Relaxed crystal structures

GdFe3Al2 (P6/mmm), relaxed in r2SCAN:
{"group": "P6/mmm", "cell": {"a": 5.177, "c": 4.097}, "sites": [["Gd", "1a", 0, 0, 0], ["Al", "2c", "1/3", "2/3", 0], ["Fe", "3g", 0.5, 0, 0.5]]}
